Relaxed crystal structures

Na4ReO4N (I4), relaxed in r2SCAN:
{"group": "I4", "cell": {"a": 7.192, "c": 4.845}, "sites": [["Na", "8c", 0.0988, 0.305, 0], ["Re", "2a", 0, 0, 0.5594], ["O", "8c", 0.0781, 0.2452, 0.4787], ["N", "2a", 0, 0, 0.9131]]}

NaScO2 (P63/mmc), relaxed in r2SCAN:
{"group": "P6_3/mmc", "cell": {"a": 3.077, "c": 11.251}, "sites": [["Na", "2a", 0, 0, 0], ["Sc", "2d", "1/3", "2/3", 0.75], ["O", "4f", "1/3", "2/3", 0.1416]]}

Na2TiWO4 (Pmma), relaxed in r2SCAN:
{"group": "Pmma", "cell": {"a": 11.433, "b": 2.872, "c": 4.982}, "sites": [["Na", "2a", 0, 0, 0], ["Na", "2d", 0, 0.5, 0.5], ["Ti", "2e", 0.25, 0, 0.6651], ["W", "2f", 0.25, 0.5, 0.1635], ["O", "4i", 0.1389, 0, 0.3307], ["O", "4j", 0.139, 0.5, 0.8354]]}

NaTaO2 (R3m), relaxed in r2SCAN:
{"group": "R3m", "cell": {"a": 2.933, "c": 17.599}, "sites": [["Ta", "3a", 0, 0, 0], ["Na", "3a", 0, 0, 0.1697], ["O", "3a", 0, 0, 0.7418], ["O", "3a", 0, 0, 0.5917]]}
